Relaxed structures: amorphous Hf47Si31Zr22 oxide

A learned potential made each cell by melting and quenching, and DFT then relaxed it at 0 K.

A cell of the glass, with its volume free (Hf16O66Si10Zr7), relaxed in r2SCAN+rVV10:
99
Lattice="10.7911 0 0 0 10.7911 0 0 0 10.7911" pbc="T T T"
O 3.84 7.573 0.114
O 1.448 3.847 0.418
Hf 1.984 8.474 0.45
O 6.504 4.853 0.628
Zr 8.632 4.914 0.722
Si 0.843 5.349 0.739
O 5.919 1.171 1.081
O 1.949 6.416 1.117
O 0.252 0.641 1.187
Hf 4.95 6.066 1.168
O 6.197 7.89 1.165
O 0.116 8.189 1.205
Hf 1.451 2.105 1.727
O 10.437 5.189 1.869
O 8.674 7.248 2.164
O 2.543 9.24 2.189
Si 7.12 7.712 2.496
O 3.249 1.567 2.593
O 4.596 4.751 2.646
Si 10.163 7.884 2.562
Si 6.063 1.077 2.689
O 10.49 2.772 2.682
O 8.1 4.023 2.738
O 1.931 3.819 2.992
O 6.386 6.385 3.058
O 7.595 0.816 3.269
O 9.924 9.366 3.296
O 5.118 10.717 3.299
O 5.684 2.558 3.389
O 7.102 8.988 3.421
O 1.261 0.686 3.578
Hf 3.741 3.213 3.564
Zr 3.175 10.393 3.563
O 0.124 6.901 3.704
Hf 8.9 2.323 3.776
Zr 0.279 4.595 3.785
Hf 6.529 4.529 3.929
Si 0.17 10.399 4.1
O 3.418 7.54 4.261
O 9.728 0.485 4.783
O 1.207 9.34 4.784
Zr 8.075 9.882 4.865
O 10.039 3.499 5.108
Hf 1.584 7.365 5.137
O 7.523 3.016 5.151
O 4.736 5.316 5.225
O 1.56 5.256 5.316
O 7.599 5.537 5.386
Si 4.417 6.957 5.428
O 8.703 8.049 5.353
O 3.332 2.828 5.474
O 3.694 10.542 5.648
O 5.449 8.105 5.852
Si 8.307 6.761 6.203
O 6.953 10.469 6.475
Hf 3.073 4.546 6.615
O 3.245 6.793 6.635
Hf 8.606 3.888 6.657
O 9.561 5.818 6.738
Zr 2.651 1.154 6.827
O 0.712 7.547 6.901
Zr 5.061 9.851 7.01
O 1.207 10.721 7.207
O 9.411 9.837 7.467
O 7.531 7.188 7.551
O 2.455 2.93 7.815
O 7.205 4.221 7.925
O 8.71 1.964 8.049
O 4.458 4.967 7.998
O 3.977 0.593 8.107
Hf 0.398 9.155 8.099
O 10.217 3.96 8.181
Hf 0.143 5.995 8.341
O 2.016 5.24 8.426
O 4.41 8.543 8.387
Zr 8.043 10.751 8.5
Hf 3.553 6.717 8.906
O 9.807 7.655 8.874
Si 8.202 7.398 9.028
Si 9.704 2.731 9.128
O 6.049 10.618 9.137
O 1.714 7.676 9.241
Hf 5.998 4.694 9.348
O 0.157 1.78 9.586
O 4.93 2.911 9.593
O 5.604 6.69 9.589
O 7.526 8.745 9.583
Hf 2.922 3.517 9.706
O 8.071 6.022 9.874
O 0.837 9.958 9.965
O 9.105 0.114 10.17
Hf 5.479 8.749 10.168
Hf 4.678 0.981 10.281
O 10.597 5.607 10.309
Si 10.663 0.39 10.459
O 8.916 3.288 10.452
O 3.895 5.09 10.498
O 2.821 1.814 10.782
O 3.965 9.998 10.758

A cell of the glass, with its volume free (Hf15O66Si10Zr8), relaxed in r2SCAN+rVV10:
99
Lattice="10.8163 0 0 0 10.8163 0 0 0 10.8163" pbc="T T T"
O 0.152 10.18 0.062
Hf 4.361 4.353 0.158
O 9.448 4.638 0.336
O 8.486 0.682 0.352
O 8.289 7.544 0.462
Zr 6.245 7.776 0.516
O 6.809 2.744 0.845
Hf 8.83 2.757 0.86
O 2.33 8.635 0.94
Hf 9.081 9.55 0.904
O 2.162 0.749 0.996
O 2.325 3.977 0.951
Si 1.787 5.528 0.977
O 3.208 6.288 1.044
Si 5.672 1.606 1.059
O 4.248 2.367 1.167
O 10.771 2.024 1.319
Hf 9.65 6.351 1.523
O 10.481 8.184 1.577
O 4.736 9.164 1.893
O 7.247 9.356 1.879
O 5.013 4.464 2.044
O 7.604 5.397 2.226
O 0.805 5.763 2.236
Zr 1.217 9.913 2.19
Zr 2.507 2.292 2.263
O 5.553 6.96 2.325
O 5.878 0.719 2.394
Hf 3.469 7.637 2.634
O 10.052 10.478 2.551
Si 6.026 5.469 2.673
Si 5.935 9.943 2.67
O 8.927 3.098 2.904
O 1.519 0.814 3.437
Zr 10.252 1.5 3.392
O 9.652 5.969 3.545
O 2.138 8.781 3.504
O 1.003 3.239 3.578
O 2.892 5.839 3.749
Zr 8.289 4.638 4.045
O 3.609 2.411 4.157
O 8.566 0.914 4.347
O 6.126 5.111 4.284
Hf 0.871 5.315 4.274
O 5.856 9.66 4.263
O 4.562 7.429 4.698
Hf 1.844 2.199 5.223
Hf 4.11 5.452 5.298
O 10.162 4.278 5.425
Si 5.532 8.539 5.397
O 0.07 1.284 5.458
O 0.751 6.869 5.481
O 6.332 1.238 5.626
Si 7.907 1.425 5.699
O 2.146 4.303 5.669
O 3.196 0.38 5.771
O 6.989 7.902 5.809
O 8.072 3.096 5.875
Hf 4.574 1.885 5.992
O 8.148 5.574 6.13
O 4.533 3.834 6.54
Si 9.042 4.241 6.586
Hf 10.612 10.564 6.708
O 4.779 8.992 6.768
Si 7.29 6.752 6.907
O 9.465 8.976 6.904
O 1.432 9.37 6.855
O 8.641 0.707 6.959
O 3.251 6.262 6.965
O 2.484 2.237 7.132
Hf 1.394 7.199 7.239
O 5.86 6.2 7.386
Zr 3.285 10.165 7.494
Zr 2.696 4.114 7.809
O 4.706 0.895 7.908
O 0.944 5.328 7.977
O 9.257 4.234 8.122
O 8.19 7.176 8.201
Si 9.255 8.392 8.391
O 10.691 0.494 8.496
O 7.005 1.905 8.705
O 2.815 8.092 8.667
Hf 4.558 6.861 8.777
O 10.783 7.918 8.846
Zr 8.639 0.842 9.096
Si 5.463 1.665 9.137
O 2.252 10.622 9.308
O 4.658 3.05 9.404
O 1.432 3.095 9.383
O 3.396 5.291 9.383
Hf 10.71 4.383 9.483
O 8.69 9.516 9.456
O 5.391 8.428 9.713
O 9.794 2.414 9.835
Hf 1.506 8.883 10.03
Hf 0.903 1.253 10.256
O 5.532 0.733 10.489
O 5.604 5.977 10.464
O 0.76 5.958 10.611

A cell of the glass, with its volume free (Hf16O68Si11Zr7), relaxed in r2SCAN+rVV10:
102
Lattice="10.7749 0 0 0 10.7749 0 0 0 10.7749" pbc="T T T"
Hf 6.632 6.643 0.125
O 8.398 5.465 0.242
O 3.568 0.754 0.261
O 9.692 0.459 0.365
Si 3.522 6.729 0.428
O 7.227 1.347 0.599
O 4.915 7.58 0.603
Hf 7.84 10.087 0.576
O 2.222 7.689 0.702
O 0.666 2.315 0.872
Hf 7.384 3.607 0.895
Hf 5.233 1.123 1.179
Si 1.795 3.444 1.234
O 5.992 9.939 1.212
O 3.686 5.506 1.442
Hf 9.383 7.213 1.409
O 1.051 4.809 1.682
O 6.528 5.31 1.712
O 5.555 3.047 1.773
O 1.039 10.177 1.788
Si 10.32 10.703 1.796
O 7.388 7.614 1.946
O 9.32 9.355 1.857
O 8.759 3.216 2.21
O 0.267 7.3 2.507
O 2.659 3.061 2.645
Zr 1.817 8.6 2.713
Hf 4.904 4.714 2.814
Zr 5.494 8.642 2.776
O 9.833 0.927 2.982
O 9.182 5.822 2.958
O 3.667 9.145 3.016
O 5.47 0.723 3.162
Si 9.591 2.49 3.367
Hf 0.427 5.501 3.447
O 5.338 6.709 3.382
O 0.29 3.194 3.665
Zr 7.414 6.423 3.87
O 2.221 6.532 4.027
O 1.56 0.949 4.054
Si 1.983 2.516 4.064
O 6.635 4.551 4.155
O 6.717 8.72 4.373
O 1.125 9.184 4.515
Si 5.104 1.256 4.605
O 3.628 2.001 4.675
O 4.065 4.82 4.731
O 8.727 2.615 4.775
O 8.982 7.961 4.786
Si 3.274 6.191 5.229
Si 1.451 10.583 5.168
Si 7.961 9.16 5.341
O 8.46 10.673 5.289
O 5.815 2.48 5.406
O 1.95 3.412 5.456
O 0.135 5.538 5.522
O 5.105 10.71 5.554
O 8.095 5.735 5.748
O 4.165 7.435 5.806
Hf 7.369 3.806 5.906
O 0.362 0.357 6.236
Zr 3.918 3.345 6.335
O 2.616 10.351 6.343
Hf 9.344 1.332 6.438
Zr 9.711 6.897 6.415
O 2.758 5.652 6.708
O 10.27 3.061 6.863
O 7.65 8.785 6.902
Si 4.175 10.629 6.865
O 10.29 8.778 7.102
O 7.604 2.07 7.246
Hf 1.03 4.293 7.186
O 5.546 4.398 7.199
O 4.115 1.34 7.522
Zr 4.036 7.516 7.797
O 4.612 9.433 7.846
O 2.711 3.381 7.966
Zr 0.895 10.073 8.016
O 7.83 4.623 8.056
O 0.383 6.043 8.122
O 2.181 8.445 8.188
O 8.863 6.887 8.341
O 9.69 0.549 8.374
Si 6.319 5.106 8.453
Hf 8.77 8.906 8.549
O 5.882 6.697 8.622
O 1.496 0.986 9.085
Hf 7.264 1.601 9.149
O 0.24 3.791 9.221
Hf 9.494 5.138 9.328
O 7.476 10.389 9.366
Hf 3.35 1.989 9.491
O 3.211 6.464 9.593
Hf 1.199 7.33 9.615
O 10.77 8.999 9.559
O 5.44 2.056 9.722
Hf 10.593 1.919 9.89
O 8.627 2.956 9.965
O 6.15 4.711 10.031
O 8.08 8.177 10.456
O 10.489 6.502 10.629
O 2.806 3.43 10.75

A cell of the glass, with its volume free (Hf16O66Si10Zr7), relaxed in r2SCAN+rVV10:
99
Lattice="10.6892 0 0 0 10.6892 0 0 0 10.6892" pbc="T T T"
O 7.796 7.236 0.034
O 4.198 6.964 0.123
O 1.326 9.735 0.136
Zr 5.595 0.55 0.159
Zr 8.31 2.583 0.22
O 1.53 3.865 0.566
O 3.969 2.606 0.694
Si 7.188 8.447 0.94
Hf 10.446 8.623 0.866
O 5.941 5.577 1.438
O 4.13 10.44 1.439
O 9.339 1.474 1.46
Si 2.747 3.394 1.478
Si 4.462 6.133 1.499
O 6.431 1.599 1.593
Hf 2.156 0.169 1.673
Hf 5.747 3.564 1.711
O 8.562 8.946 1.711
O 7.827 3.797 1.806
O 3.661 4.693 1.875
O 6.293 8.276 2.339
O 2.372 8.831 2.333
O 0.054 7.46 2.449
O 0.241 10.255 2.514
O 2.181 2.339 2.623
O 4.031 6.931 2.84
Zr 4.313 9.016 3.064
Hf 9.334 0.797 3.253
O 8.446 6.105 3.515
O 1.619 4.974 3.594
O 5.876 3.878 3.716
Hf 8.01 8.079 3.712
Hf 8.037 4.075 3.751
O 2.83 10.624 3.774
O 10.068 3.925 3.918
Zr 10.586 6.053 3.899
Zr 1.104 8.988 3.958
O 8.055 10.144 4.046
O 7.971 2.005 4.113
Hf 1.251 3.139 4.503
O 1.457 7.191 4.641
O 5.382 10.016 4.609
O 10.661 1.335 4.701
Hf 3.195 6.117 4.699
O 9.795 8.192 4.685
O 3.861 8.145 5.013
O 3.142 4.086 5.243
Hf 6.894 0.638 5.272
O 5.216 1.789 5.372
Hf 3.619 0.56 5.528
O 7.269 7.854 5.567
O 7.466 4.038 5.729
O 5.032 5.882 5.698
Hf 5.306 3.928 5.764
O 1.452 9.665 5.863
O 2.063 1.711 5.978
O 9.832 5.974 5.987
O 0.671 4.002 6.327
Zr 5.429 8.519 6.368
Hf 0.416 0.531 6.662
O 2.529 6.368 6.682
Hf 9.129 7.856 6.71
O 9.467 9.931 6.716
O 8.003 1.583 6.86
O 3.871 9.901 6.925
O 6.628 10.174 6.935
Si 7.802 3.186 7.081
Si 10.191 4.891 7.155
O 4.038 3.228 7.276
Hf 2.457 4.445 7.379
Hf 2.386 8.448 7.398
O 9.175 3.754 7.656
O 0.241 7.876 7.705
O 6.37 3.472 7.756
O 4.352 7.803 8.072
O 8.7 6.282 8.171
O 7.821 8.497 8.346
O 1.475 10.242 8.302
Hf 8.297 10.58 8.333
O 0.535 5.394 8.355
O 10.256 1.035 8.463
O 1.804 3.112 8.792
O 3.813 5.152 8.962
O 6.129 6.392 8.979
Si 0.643 6.918 8.993
Zr 4.801 3.14 9.143
Si 7.611 7.027 9.114
O 2.167 7.403 9.144
O 4.687 1.198 9.23
Si 4.504 6.615 9.218
Si 0.514 0.023 9.586
O 7.511 1.065 9.741
O 9.761 9.863 9.888
Si 0.852 2.945 10.077
O 9.982 3.308 10.107
O 10.521 7.079 10.343
O 6.358 3.441 10.383
O 1.1 1.343 10.565
O 6.406 9.414 10.64

A cell of the glass, with its volume free (Hf15O66Si10Zr8), relaxed in r2SCAN+rVV10:
99
Lattice="10.8515 0 0 0 10.8515 0 0 0 10.8515" pbc="T T T"
O 8.634 10.178 0.52
O 8.264 2.508 0.717
Si 7 9.767 0.685
Hf 10.644 5.098 0.778
Hf 2.153 7.613 0.803
O 6.902 4.806 0.937
Hf 5.533 6.349 0.891
O 0.951 9.254 0.887
O 4.045 5.028 0.974
O 10.672 0.88 1.204
O 4.196 7.835 1.348
O 6.882 8.257 1.318
O 1.966 3.192 1.637
O 1.627 5.699 1.568
O 9.621 8.118 1.566
O 6.621 0.047 1.785
O 2.33 0.563 1.758
Si 2.805 4.538 1.894
O 10.201 3.536 2.046
O 9.01 5.684 2.194
Hf 10.162 9.998 2.26
Hf 8.122 3.869 2.383
Zr 0.596 2.148 2.797
Zr 8.132 7.475 2.832
O 5.993 6.506 2.933
O 2.414 7.639 2.925
Si 3.16 0.483 3.12
O 4.695 0.934 3.18
Si 6.099 0.111 3.297
O 3.363 4.462 3.431
Hf 4.573 8.076 3.36
O 6.41 3.753 3.487
O 8.626 9.459 3.547
O 0.536 9.409 3.658
O 10.114 0.816 3.756
O 5.868 9.467 3.844
O 3.163 9.814 3.763
Si 1.895 8.716 3.986
O 2.276 1.459 4.065
O 7.098 0.92 4.305
O 0.773 3.548 4.525
O 8.686 3.697 4.523
Zr 5.029 5.129 4.499
O 8.267 6.958 4.73
O 4.51 6.956 4.92
Zr 8.996 10.627 5.205
Zr 6.867 2.767 5.269
O 4.77 3.013 5.329
Hf 2.733 3.065 5.266
O 2.098 8.119 5.424
Zr 10.228 4.612 5.541
O 10.651 6.53 5.894
O 3.037 4.948 5.975
O 6.489 4.875 6.011
O 10.267 9.246 6.118
O 8.627 1.538 6.364
Hf 8.846 7.665 6.444
O 7.773 9.506 6.546
O 2.321 2.253 6.979
Hf 0.991 8.182 6.997
O 8.743 5.502 7.226
O 6.396 2.132 7.307
O 0.07 4.013 7.372
Si 7.069 5.608 7.351
O 6.964 7.239 7.358
Si 2.991 5.437 7.507
O 4.29 6.354 7.743
O 2.183 9.559 7.748
Si 7.845 1.561 7.799
O 1.622 6.286 7.828
O 4.403 0.372 8.051
O 10.225 7.638 8.272
O 4.654 8.778 8.359
O 3.189 4.143 8.503
Hf 6.829 9.199 8.457
Zr 4.463 2.306 8.577
O 6.566 4.801 8.617
Hf 10.493 5.622 8.64
Si 3.509 9.988 8.568
O 7.948 0.207 8.684
Hf 1.407 2.951 8.68
O 8.557 2.559 8.888
Si 4.386 7.293 9.045
O 8.158 8.328 9.516
O 0.211 1.767 9.715
O 2.759 1.785 9.697
O 10.665 10.261 9.722
O 0.77 4.433 9.933
O 5.715 7.021 9.884
O 3.042 7.237 9.905
O 5.734 2.585 9.975
Hf 7.345 3.772 10.122
O 9.171 5.084 10.135
O 3.017 10.003 10.109
O 6.155 9.971 10.212
Zr 9.288 1.084 10.341
Hf 9.931 8.526 10.325
O 0.297 6.884 10.577
Hf 1.523 0.323 10.715

A cell of the glass, with its volume free (Hf16O68Si11Zr7), relaxed in r2SCAN+rVV10:
102
Lattice="11.0158 0 0 0 11.0158 0 0 0 11.0158" pbc="T T T"
Zr 10.485 1.909 0.082
Hf 10.083 8.051 0.21
O 8.778 9.555 0.222
O 4.178 4.554 0.412
O 4.316 9.197 0.499
O 3.344 1.327 0.602
O 0.861 6.924 0.6
O 6.292 10.807 0.614
O 9.421 3.72 0.9
O 9.219 6.307 0.947
O 6.562 5.223 1.005
Si 7.891 10.663 0.999
O 8.779 1 1.149
Hf 3.012 3.28 1.29
O 3.245 6.846 1.34
O 1.554 9.376 1.345
Hf 1.825 0.274 1.772
Si 1.775 6.28 1.787
O 0.125 1.63 2.041
O 1.769 4.706 2.033
Hf 8.271 4.939 2.137
Zr 4.957 5.805 2.223
Hf 5.412 9.517 2.235
O 5.703 7.646 2.35
O 9.99 8.306 2.417
O 7.489 2.944 2.512
O 7.526 10.036 2.511
O 3.658 10.605 2.64
O 4.559 3.78 2.775
O 2.54 2.075 2.967
Hf 9.351 2.054 3.119
O 1.398 7.071 3.159
O 9.554 4.112 3.484
O 6.728 5.419 3.524
Si 10.964 7.604 3.566
Zr 6.137 3.239 3.934
Zr 8.784 9.324 3.949
O 9.674 0.228 3.956
O 1.466 0.255 4.177
Si 1.58 1.938 4.257
O 10.19 6.395 4.279
O 5.311 9.737 4.298
O 5.336 1.517 4.396
O 0.188 2.665 4.428
O 4.157 6.095 4.421
Hf 3.839 0.33 4.5
O 7.625 7.923 4.638
O 10.918 8.83 4.597
Hf 10.82 4.644 4.94
O 8.102 2.402 4.953
O 1.795 4.833 5.182
O 2.65 1.991 5.488
Si 2.949 5.961 5.514
Zr 6.506 6.529 5.482
Hf 0.024 10.602 5.581
O 6.696 4.369 5.753
Si 5.25 9.447 5.929
O 9.104 9.962 6.015
Si 8.02 3.522 6.135
O 2.085 7.215 6.139
O 3.906 10.316 6.219
O 5.277 7.895 6.302
O 9.55 4.087 6.391
O 6.551 10.255 6.499
O 10.95 1.195 6.614
O 3.681 5.367 6.893
O 7.742 6.508 7.109
O 10.241 7.302 7.249
Si 8.003 10.146 7.201
O 4.831 2.495 7.265
O 0.926 9.732 7.252
Zr 2.888 2.688 7.383
O 7.807 2.871 7.592
Zr 1.047 7.773 7.768
O 8.181 0.549 7.947
Hf 9.79 2.119 7.894
O 0.821 3.212 7.954
Si 8.78 7.382 7.986
Hf 6.259 1.577 8.241
O 8.184 8.887 8.169
O 2.537 1.183 8.517
Si 3.591 5.746 8.491
O 5.454 10.93 8.863
O 2.772 4.352 8.955
O 2.699 7.028 8.976
Hf 1.17 10.834 9.05
O 5.063 5.731 9.07
O 10.388 0.787 9.268
Si 1.144 4.056 9.327
O 0.297 5.424 9.347
O 9.886 3.196 9.558
O 7.705 4.803 9.552
O 9.192 7.075 9.571
O 2.869 9.922 9.717
O 0.568 8.732 9.755
O 5.871 2.445 9.949
Hf 5.938 4.429 10.274
Hf 9.454 5.053 10.273
Hf 4.461 10.975 10.498
O 1.274 3.232 10.748
O 0.96 0.458 10.994
Hf 2.481 8.34 10.964
